Relaxed crystal structures

Hf8Ti24N32Se (R3m), no spin, relaxed in r2SCAN:
{"group": "R3m", "cell": {"a": 12.409, "c": 15.14}, "sites": [["Se", "3a", 0, 0, 0.0301], ["N", "3a", 0, 0, 0.9084], ["Hf", "3a", 0, 0, 0.2462], ["N", "3a", 0, 0, 0.5], ["Hf", "3a", 0, 0, 0.7603], ["Ti", "9b", 0.8993, 0.1007, 0.0902], ["Ti", "9b", 0.0923, 0.9077, 0.9153], ["N", "9b", 0.8301, 0.1699, 0.1714], ["N", "9b", 0.0861, 0.9139, 0.1699], ["N", "9b", 0.9173, 0.0827, 0.3328], ["Hf", "9b", 0.1664, 0.8336, 0.0841], ["N", "9b", 0.1661, 0.8339, 0.3323], ["Ti", "9b", 0.0808, 0.9192, 0.4172], ["Ti", "9b", 0.2529, 0.7471, 0.2497], ["N", "9b", 0.9073, 0.0927, 0.8232], ["Hf", "9b", 0.8327, 0.1673, 0.9155], ["N", "9b", 0.748, 0.252, 0.001], ["Ti", "18c", 0.7464, 0.7512, 0.2535], ["N", "18c", -0.0015, 0.2515, 0.0003], ["Ti", "18c", 0.922, 0.3403, 0.0784], ["N", "18c", 0.086, 0.4187, 0.1666]]}

Ti8N8H (F-43m), no spin, relaxed in r2SCAN:
{"group": "F-43m", "cell": {"a": 8.517}, "sites": [["H", "4a", 0, 0, 0], ["Ti", "16e", 0.1223, 0.1223, 0.1223], ["Ti", "16e", 0.6261, 0.6261, 0.6261], ["N", "16e", 0.8683, 0.8683, 0.8683], ["N", "16e", 0.3749, 0.3749, 0.3749]]}

HfTi3N4 (Pm-3m), relaxed in r2SCAN-L:
{"group": "Pm-3m", "cell": {"a": 4.334}, "sites": [["Hf", "1a", 0, 0, 0], ["Ti", "3c", 0, 0.5, 0.5], ["N", "1b", 0.5, 0.5, 0.5], ["N", "3d", 0.5, 0, 0]]}

Hf8Ti24N32Cl (Amm2), no spin, relaxed in r2SCAN:
{"group": "Amm2", "cell": {"a": 8.694, "b": 12.403, "c": 12.414}, "sites": [["Cl", "2a", 0, 0, 0.9896], ["N", "2a", 0, 0, 0.1888], ["N", "2a", 0, 0, 0.3011], ["N", "2a", 0, 0, 0.5049], ["N", "2a", 0, 0, 0.7496], ["Ti", "4d", 0, 0.1499, 0.1304], ["Ti", "4d", 0, 0.1349, 0.3835], ["Ti", "4d", 0, 0.1214, 0.6244], ["Ti", "4d", 0, 0.1414, 0.8568], ["N", "4d", 0, 0.2488, 0.2475], ["N", "4d", 0, 0.2483, 1.0012], ["N", "2b", 0.5, 0, 0], ["N", "2b", 0.5, 0, 0.2502], ["N", "2b", 0.5, 0, 0.4991], ["N", "2b", 0.5, 0, 0.7488], ["Ti", "4e", 0.5, 0.1289, 0.1259], ["Ti", "4e", 0.5, 0.1228, 0.3777], ["Ti", "4e", 0.5, 0.1199, 0.6227], ["Ti", "4e", 0.5, 0.1256, 0.8706], ["N", "4e", 0.5, 0.2506, 0.2494], ["N", "4e", 0.5, 0.2512, -0.0007], ["Ti", "4c", 0.2824, 0, 0.0009], ["Hf", "4c", 0.2415, 0, 0.2478], ["Ti", "4c", 0.2543, 0, 0.4974], ["Hf", "4c", 0.2501, 0, 0.7503], ["N", "8f", 0.253, 0.1259, 0.1233], ["N", "8f", 0.2528, 0.125, 0.3751], ["N", "8f", 0.2514, 0.1242, 0.6241], ["N", "8f", 0.2494, 0.1248, 0.8747], ["Ti", "8f", 0.2525, 0.248, 0.2506], ["Hf", "8f", 0.2526, 0.2493, -0.0005]]}
